Relaxed structures from a DFT study of Si2H6 adsorbed on Si(100)-(2×1), with one F on each dimer atom

They can include metastable forms and reference structures, such as a clean host or a free molecule. Learned potentials proposed many of the starting structures, and made any amorphous part.

A slab (F8H22Si58), relaxed in r2SCAN+rVV10 with the first 32 atoms held:
88
Lattice="10.8715 0 0 0 10.8715 0 0 0 31" pbc="T T F"
H 0.805 0.805 5.004
H 6.24 0.804 5
H 1.912 1.912 5.004
H 7.35 1.914 5
H 3.523 3.523 5.004
H 8.957 3.522 5
H 4.63 4.63 5.004
H 10.068 4.632 5
H 0.804 6.24 5
H 6.241 6.241 5.004
H 7.348 7.348 5.004
H 1.914 7.35 5
H 3.522 8.957 5
H 8.959 8.959 5.004
H 4.632 10.068 5
H 10.066 10.066 5.004
Si 0 0 5.927
Si 5.436 0 5.927
Si 2.718 2.718 5.927
Si 8.154 2.718 5.927
Si 0 5.436 5.927
Si 5.436 5.436 5.927
Si 2.718 8.154 5.927
Si 8.154 8.154 5.927
Si 4.077 1.359 7.286
Si 9.513 1.359 7.286
Si 1.359 4.077 7.286
Si 6.795 4.077 7.286
Si 4.077 6.795 7.286
Si 9.513 6.795 7.286
Si 1.359 9.513 7.286
Si 6.795 9.513 7.286
Si 8.127 0.021 8.64
Si 5.454 2.698 8.645
Si 10.859 2.737 8.643
Si 2.699 5.448 8.643
Si 8.176 5.417 8.642
Si 0.02 8.132 8.643
Si 5.416 8.181 8.64
Si 2.739 10.854 8.645
Si 1.369 1.365 9.939
Si 4.072 4.068 9.94
Si 6.797 6.805 9.921
Si 9.504 9.511 9.921
Si 6.787 1.355 10.073
Si 9.521 4.076 10.065
Si 1.36 6.787 10.066
Si 4.081 9.521 10.072
Si 10.857 0.005 11.236
Si 5.432 5.452 11.237
Si 2.733 2.703 11.295
Si 8.152 8.155 11.261
Si 8.158 2.715 11.445
Si 2.721 8.15 11.446
Si 5.431 0.006 11.485
Si 0.009 5.428 11.467
Si 9.565 1.302 12.721
Si 6.745 4.148 12.681
Si 4.134 6.743 12.722
Si 9.461 6.847 12.724
Si 6.851 9.457 12.739
Si 1.288 9.563 12.681
Si 4.031 1.405 12.801
Si 1.421 4.015 12.751
Si 2.177 0.467 13.927
Si 0.492 2.206 13.942
Si 4.969 3.259 13.926
Si 3.231 4.944 13.941
Si 7.652 5.931 13.917
Si 5.942 7.643 13.931
Si 10.376 8.656 13.916
Si 8.664 10.366 13.93
F 0.065 2.581 15.439
F 5.521 2.999 15.416
F 2.857 5.37 15.44
F 8.034 5.522 15.418
F 5.559 8.007 15.444
F 10.785 8.274 15.418
F 8.301 10.749 15.443
F 2.441 10.787 15.416
H 5.242 0.198 15.475
H 2.899 2.532 15.931
Si 5.03 0.408 16.941
Si 3.384 2.051 17.265
H 6.325 0.827 17.529
H 4.613 9.983 17.527
H 2.198 1.521 17.982
H 3.911 3.236 17.983

A slab (F8H22Si58), relaxed in r2SCAN+rVV10 with the first 32 atoms held:
88
Lattice="10.8715 0 0 0 10.8715 0 0 0 31" pbc="T T F"
H 0.805 0.805 5.004
H 6.24 0.804 5
H 1.912 1.912 5.004
H 7.35 1.914 5
H 3.523 3.523 5.004
H 8.957 3.522 5
H 4.63 4.63 5.004
H 10.068 4.632 5
H 0.804 6.24 5
H 6.241 6.241 5.004
H 7.348 7.348 5.004
H 1.914 7.35 5
H 3.522 8.957 5
H 8.959 8.959 5.004
H 4.632 10.068 5
H 10.066 10.066 5.004
Si 0 0 5.927
Si 5.436 0 5.927
Si 2.718 2.718 5.927
Si 8.154 2.718 5.927
Si 0 5.436 5.927
Si 5.436 5.436 5.927
Si 2.718 8.154 5.927
Si 8.154 8.154 5.927
Si 4.077 1.359 7.286
Si 9.513 1.359 7.286
Si 1.359 4.077 7.286
Si 6.795 4.077 7.286
Si 4.077 6.795 7.286
Si 9.513 6.795 7.286
Si 1.359 9.513 7.286
Si 6.795 9.513 7.286
Si 8.135 0.013 8.643
Si 5.455 2.696 8.643
Si 10.851 2.745 8.64
Si 8.174 5.418 8.645
Si 2.691 5.456 8.64
Si 0.018 8.133 8.645
Si 5.424 8.173 8.643
Si 2.74 10.852 8.643
Si 1.361 1.369 9.921
Si 4.067 4.075 9.921
Si 6.804 6.8 9.939
Si 9.508 9.504 9.939
Si 6.796 1.351 10.066
Si 9.517 4.085 10.072
Si 1.351 6.79 10.073
Si 4.085 9.512 10.065
Si 10.867 0.015 11.237
Si 5.42 5.441 11.236
Si 2.717 2.72 11.261
Si 8.169 8.138 11.294
Si 8.157 2.714 11.445
Si 2.722 8.151 11.445
Si 10.866 5.441 11.485
Si 5.444 10.863 11.467
Si 9.569 1.307 12.722
Si 4.025 1.411 12.724
Si 1.415 4.02 12.739
Si 6.724 4.127 12.68
Si 4.129 6.738 12.721
Si 1.31 9.583 12.68
Si 9.466 6.841 12.801
Si 6.857 9.45 12.751
Si 2.217 0.495 13.916
Si 0.507 2.207 13.931
Si 4.941 3.22 13.916
Si 3.229 4.929 13.93
Si 7.613 5.902 13.927
Si 5.928 7.641 13.942
Si 10.405 8.695 13.926
Si 8.666 10.379 13.941
F 2.599 0.085 15.417
F 0.124 2.57 15.444
F 5.351 2.839 15.417
F 2.867 5.313 15.444
F 7.877 5.346 15.415
F 5.501 8.017 15.44
F 0.085 8.433 15.415
F 8.293 10.803 15.44
H 10.676 5.634 15.462
H 8.334 7.968 15.934
Si 10.467 5.834 16.929
Si 8.824 7.477 17.264
H 10.048 4.534 17.507
H 0.892 6.246 17.519
H 7.643 6.945 17.984
H 9.355 8.66 17.983

A slab (F8H22Si58), relaxed in r2SCAN+rVV10 with the first 32 atoms held:
88
Lattice="10.8715 0 0 0 10.8715 0 0 0 31" pbc="T T F"
H 0.805 0.805 5.004
H 6.24 0.804 5
H 1.912 1.912 5.004
H 7.35 1.914 5
H 3.523 3.523 5.004
H 8.957 3.522 5
H 4.63 4.63 5.004
H 10.068 4.632 5
H 0.804 6.24 5
H 6.241 6.241 5.004
H 7.348 7.348 5.004
H 1.914 7.35 5
H 3.522 8.957 5
H 8.959 8.959 5.004
H 4.632 10.068 5
H 10.066 10.066 5.004
Si 0 0 5.927
Si 5.436 0 5.927
Si 2.718 2.718 5.927
Si 8.154 2.718 5.927
Si 0 5.436 5.927
Si 5.436 5.436 5.927
Si 2.718 8.154 5.927
Si 8.154 8.154 5.927
Si 4.077 1.359 7.286
Si 9.513 1.359 7.286
Si 1.359 4.077 7.286
Si 6.795 4.077 7.286
Si 4.077 6.795 7.286
Si 9.513 6.795 7.286
Si 1.359 9.513 7.286
Si 6.795 9.513 7.286
Si 8.126 0.022 8.638
Si 5.454 2.702 8.645
Si 10.854 2.738 8.641
Si 8.174 5.416 8.645
Si 2.698 5.458 8.642
Si 0.022 8.13 8.643
Si 5.418 8.173 8.644
Si 2.739 10.851 8.644
Si 1.362 1.362 9.929
Si 4.077 4.086 9.932
Si 6.794 6.794 9.935
Si 9.502 9.508 9.914
Si 6.791 1.359 10.072
Si 9.519 4.077 10.069
Si 1.365 6.794 10.076
Si 4.077 9.508 10.07
Si 10.86 10.864 11.228
Si 2.727 2.72 11.256
Si 5.43 5.446 11.268
Si 8.16 8.15 11.257
Si 8.161 2.716 11.456
Si 0.012 5.426 11.469
Si 2.721 8.155 11.472
Si 5.43 10.87 11.466
Si 9.577 1.292 12.712
Si 4.008 1.412 12.731
Si 1.43 4.008 12.744
Si 6.744 4.131 12.717
Si 9.471 6.848 12.729
Si 6.853 9.454 12.724
Si 1.296 9.592 12.696
Si 4.135 6.747 12.759
Si 0.511 2.188 13.934
Si 4.953 3.205 13.93
Si 3.238 4.923 13.948
Si 7.664 5.93 13.923
Si 5.963 7.647 13.942
Si 10.383 8.666 13.917
Si 8.661 10.366 13.919
Si 2.221 0.486 13.959
F 0.053 2.579 15.422
F 5.394 2.801 15.421
F 8.049 5.537 15.43
F 10.774 8.314 15.434
F 8.279 10.757 15.428
F 2.848 5.304 15.46
F 5.655 8.038 15.466
F 2.918 8.768 15.566
Si 2.785 10.316 15.986
H 2.736 2.442 16.241
H 4.092 10.761 16.519
H 1.71 10.438 16.995
Si 2.707 3.015 17.619
H 1.495 3.846 17.768
H 3.935 3.808 17.831
H 2.667 1.878 18.571
